Relaxed crystal structures

Ba4Sb6O19 (I23), relaxed in r2SCAN:
{"group": "I23", "cell": {"a": 9.558}, "sites": [["Ba", "8c", 0.1518, 0.1518, 0.1518], ["Sb", "12e", 0.3404, 0.5, 0], ["O", "12d", 0.363, 0, 0], ["O", "24f", 0.3425, 0.2906, 0.9821], ["O", "2a", 0, 0, 0]]}

Ba4Ta6O19 (I23), relaxed in r2SCANh:
{"group": "I23", "cell": {"a": 9.602}, "sites": [["Ba", "8c", 0.1519, 0.1519, 0.1519], ["Ta", "12e", 0.3408, 0.5, 0], ["O", "12d", 0.365, 0, 0], ["O", "24f", 0.3481, 0.293, 0.9855], ["O", "2a", 0, 0, 0]]}

Ba4Bi6O19 (I23), relaxed in r2SCAN:
{"group": "I23", "cell": {"a": 9.888}, "sites": [["Ba", "8c", 0.149, 0.149, 0.149], ["Bi", "12e", 0.3365, 0.5, 0], ["O", "12d", 0.3598, 0, 0], ["O", "24f", 0.3313, 0.2875, 0.9756], ["O", "2a", 0, 0, 0]]}

Ba4Nb6O19 (I23), relaxed in r2SCAN:
{"group": "I23", "cell": {"a": 9.615}, "sites": [["Ba", "8c", 0.1524, 0.1524, 0.1524], ["Nb", "12e", 0.3409, 0.5, 0], ["O", "12d", 0.3647, 0, 0], ["O", "24f", 0.3481, 0.2924, 0.9825], ["O", "2a", 0, 0, 0]]}

Ba4Sb6O19 (I41/amd), relaxed in r2SCAN:
{"group": "I4_1/amd", "origin": 2, "cell": {"a": 7.511, "c": 31.324}, "sites": [["Ba", "16h", 0, 0.9859, 0.8294], ["Sb", "8c", 0, 0, 0], ["Sb", "16h", 0, 0.0052, 0.3314], ["O", "4a", 0, 0.75, 0.125], ["O", "8e", 0, 0.25, 0.105], ["O", "8e", 0, 0.25, 0.9777], ["O", "8e", 0, 0.25, 0.4406], ["O", "32i", 0.1905, 0.4434, 0.0415], ["O", "16g", 0.6908, 0.9408, 0.875]]}

Ba4Sb6O19 (Pn-3), relaxed in r2SCAN:
{"group": "Pn-3", "origin": 1, "cell": {"a": 9.629}, "sites": [["Ba", "8e", 0.1452, 0.1452, 0.1452], ["Sb", "12g", 0.3407, 0.5, 0], ["O", "12f", 0.3635, 0, 0], ["O", "24h", 0.3447, 0.2912, 1.0072], ["O", "2a", 0, 0, 0]]}
